Relaxed surfaces of Ti4C2Ga (P63/mmc)

Miller indices refer to the conventional cell with roughly a = 3.1 Å, c = 22.9 Å. A slab's termination, or an adsorbate's site, needn't be the most stable one. Unless it was free, the lattice is the bulk crystal's, which may come from another functional.

A (1 0 -1 15) slab (32 C, 16 Ga and 64 Ti atoms), relaxed in r2SCAN with the first 42 atoms held:
112
Lattice="3.0725 0 0 1.5363 46.0631 0 0 0 25.342" pbc="T T F"
C 3.073 37.531 10.799
Ti 1.536 12.014 10.927
C 1.536 14.115 11.02
Ti 3.073 2.898 11.095
Ti 1.536 16.225 11.129
Ga 3.073 7.072 11.232
Ti 3.073 43.981 11.335
Ti 1.536 38.872 11.351
Ga 3.073 29.719 11.453
Ti 1.536 20.566 11.556
Ti 3.073 33.893 11.591
C 1.536 22.675 11.665
Ti 1.536 24.777 11.759
C 1.536 45.323 11.886
C 1.536 35.225 12.127
Ti 3.073 9.708 12.255
C 3.073 11.809 12.349
Ti 1.536 0.592 12.423
Ti 3.073 13.919 12.458
Ga 1.536 4.766 12.56
Ti 3.073 36.567 12.679
Ti 1.536 41.676 12.663
Ga 1.536 27.413 12.782
Ti 3.073 18.26 12.885
Ti 1.536 31.587 12.919
C 3.073 20.37 12.993
Ti 3.073 22.471 13.087
C 3.073 43.017 13.215
C 3.073 32.92 13.456
Ti 1.536 7.403 13.583
C 1.536 9.504 13.677
Ti 1.536 11.614 13.786
Ti 1.536 44.35 13.751
Ga 3.073 2.46 13.889
Ti 1.536 34.261 14.007
Ti 3.073 39.37 13.991
Ga 3.073 25.108 14.11
Ti 1.536 15.954 14.213
Ti 3.073 29.281 14.247
C 1.536 18.064 14.322
Ti 1.536 20.165 14.415
C 1.536 40.711 14.543
Ti 3.073 4.845 7.407
Ti 3.073 27.579 7.631
Ga 1.536 36.563 7.564
Ti 1.536 40.82 7.657
C 3.073 29.589 7.785
C 1.536 6.205 7.855
Ti 3.073 31.53 7.865
C 3.073 42.127 8.059
Ti 1.536 16.758 8.345
Ti 3.073 7.433 8.503
C 1.536 18.79 8.505
Ti 1.536 20.762 8.542
Ti 1.536 2.559 8.678
Ga 3.073 34.269 8.746
Ti 1.536 43.36 8.837
Ga 3.073 11.156 8.919
Ti 1.536 25.139 8.886
Ti 3.073 38.462 8.923
C 1.536 27.263 8.967
Ti 1.536 29.408 9.14
C 3.073 3.862 9.222
C 1.536 39.814 9.457
Ti 3.073 14.322 9.611
C 3.073 16.445 9.657
Ti 1.536 5.204 9.806
Ti 3.073 18.611 9.825
Ga 1.536 9.196 9.913
Ti 3.073 0.183 10.023
Ti 3.073 41.185 10.032
Ti 3.073 22.796 10.219
Ga 1.536 31.987 10.162
C 3.073 24.936 10.279
Ti 1.536 36.185 10.283
Ti 3.073 27.055 10.423
C 1.536 1.542 10.514
C 1.536 30.638 14.828
Ti 3.073 5.125 14.919
C 3.073 7.244 15.063
Ti 3.073 9.383 15.123
Ti 3.073 42.057 15.059
Ga 1.536 0.192 15.18
Ti 3.073 31.997 15.319
Ti 1.536 37.057 15.31
Ga 1.536 22.983 15.429
Ti 3.073 13.569 15.517
Ti 1.536 26.975 15.536
C 3.073 15.734 15.685
Ti 3.073 17.857 15.731
C 3.073 38.428 15.885
C 3.073 28.317 16.12
Ti 1.536 2.771 16.202
C 1.536 4.916 16.375
Ga 3.073 21.024 16.423
Ti 1.536 39.78 16.419
Ti 1.536 7.041 16.456
Ti 3.073 34.883 16.505
Ga 1.536 43.974 16.596
Ti 1.536 29.62 16.664
Ti 1.536 11.418 16.8
C 1.536 13.389 16.837
Ti 3.073 24.746 16.839
Ti 1.536 15.421 16.998
C 1.536 36.115 17.283
Ti 3.073 0.649 17.477
C 1.536 25.974 17.487
C 3.073 2.59 17.557
Ti 3.073 4.6 17.711
Ti 3.073 37.422 17.685
Ga 3.073 41.68 17.778
Ti 3.073 27.334 17.935

A (10-16) slab (20 C, 10 Ga and 40 Ti atoms), relaxed in r2SCAN:
70
Lattice="3.0725 0 0 0 27.9932 0 0 0 24.9103" pbc="T T F"
C 0 23.931 7.395
Ti 1.536 0.234 7.699
C 0 15.427 7.806
Ti 1.536 16.823 7.858
Ga 0 5.444 7.964
Ti 1.536 13.991 8.025
Ti 0 2.656 8.072
C 0 9.333 8.088
Ti 0 22.129 8.1
Ti 1.536 7.923 8.323
Ti 1.536 10.736 8.273
Ga 0 19.108 8.315
Ti 1.536 24.55 8.399
C 0 0.8 8.955
C 1.536 22.588 9.394
Ti 0 26.885 9.829
Ga 1.536 4.096 9.996
Ti 0 15.419 9.985
C 1.536 13.981 10.094
Ti 0 12.529 10.153
Ti 1.536 20.597 10.187
Ti 1.536 1.295 10.307
Ti 0 9.358 10.272
C 1.536 7.896 10.415
Ga 1.536 17.758 10.427
Ti 0 6.47 10.536
Ti 0 22.999 10.819
C 1.536 27.364 11.185
C 0 21.034 11.561
Ti 1.536 25.397 11.973
Ti 1.536 13.918 12.18
Ga 0 2.625 12.267
C 0 12.468 12.276
Ti 1.536 11.024 12.388
Ti 0 19.081 12.365
Ti 1.536 7.863 12.522
Ti 0 27.8 12.545
C 0 6.42 12.634
Ga 0 16.262 12.643
Ti 1.536 4.97 12.731
Ti 1.536 21.484 12.937
C 0 25.847 13.349
C 1.536 19.517 13.726
Ti 0 23.882 14.091
Ti 0 12.418 14.375
Ga 1.536 1.13 14.483
C 1.536 10.992 14.495
Ti 0 9.53 14.638
Ti 1.536 17.593 14.603
Ti 1.536 26.284 14.723
C 1.536 4.907 14.816
Ti 0 6.358 14.757
Ti 0 3.468 14.926
Ga 1.536 14.792 14.915
Ti 0 19.995 15.081
C 1.536 24.293 15.516
C 0 18.087 15.955
Ti 1.536 22.331 16.511
Ti 1.536 8.152 16.638
Ti 1.536 10.965 16.588
Ga 0 27.773 16.595
C 0 9.554 16.822
Ti 0 16.232 16.838
Ti 0 24.752 16.81
Ti 1.536 4.897 16.886
Ga 0 13.444 16.946
Ti 1.536 2.064 17.052
C 0 3.461 17.105
Ti 1.536 18.653 17.211
C 0 22.95 17.515

A (10-17) slab (20 C, 10 Ga and 40 Ti atoms), relaxed in r2SCAN:
70
Lattice="3.0725 0 0 1.5363 29.5916 0 0 0 24.8199" pbc="T T F"
C 1.536 10.204 7.248
Ti 3.073 8.796 7.335
Ti 3.073 11.602 7.431
C 1.536 18.669 7.462
Ti 3.073 23.087 7.942
Ga 1.536 13.826 8.049
Ti 1.536 16.827 8.048
Ti 3.073 19.221 8.504
Ti 1.536 25.456 8.513
Ga 1.536 28.248 8.63
C 3.073 2.517 9.057
Ti 1.536 1.094 9.182
C 1.536 23.532 9.244
Ti 1.536 3.912 9.306
Ti 1.536 7.09 9.391
C 3.073 8.531 9.381
Ti 1.536 10.001 9.422
C 3.073 17.199 9.372
Ti 3.073 15.153 10.022
Ti 1.536 21.558 9.96
Ga 3.073 12.295 10.064
Ga 3.073 26.74 10.544
Ti 3.073 23.919 10.63
Ti 1.536 17.501 10.82
Ti 3.073 2.373 11.237
C 1.536 0.909 11.272
C 3.073 21.927 11.35
Ti 1.536 29.06 11.275
Ti 3.073 5.442 11.437
C 1.536 15.487 11.424
C 1.536 6.906 11.471
Ti 3.073 8.349 11.482
Ti 3.073 19.904 11.988
Ga 1.536 10.651 12.126
Ti 1.536 13.482 12.081
Ti 1.536 22.253 12.739
Ga 1.536 25.083 12.694
Ti 3.073 15.831 12.832
Ti 3.073 27.386 13.338
C 1.536 28.828 13.349
Ti 1.536 0.701 13.383
C 1.536 20.247 13.396
C 3.073 5.234 13.548
Ti 1.536 6.675 13.545
C 3.073 13.808 13.47
Ti 1.536 3.77 13.583
Ti 1.536 18.234 14
Ti 3.073 11.816 14.19
Ga 3.073 8.995 14.276
Ti 3.073 20.582 14.798
Ga 3.073 23.44 14.756
Ti 1.536 14.177 14.86
C 3.073 18.536 15.448
Ti 1.536 25.734 15.398
C 3.073 27.204 15.439
Ti 1.536 28.645 15.429
Ti 3.073 2.231 15.514
Ti 3.073 5.049 15.637
C 1.536 12.203 15.576
C 1.536 3.626 15.763
Ga 1.536 7.487 16.19
Ti 1.536 10.279 16.307
Ti 3.073 16.514 16.316
Ti 1.536 18.908 16.772
Ga 1.536 21.909 16.771
Ti 3.073 12.648 16.878
C 1.536 17.066 17.358
Ti 3.073 24.133 17.389
Ti 3.073 26.939 17.485
C 1.536 25.531 17.572
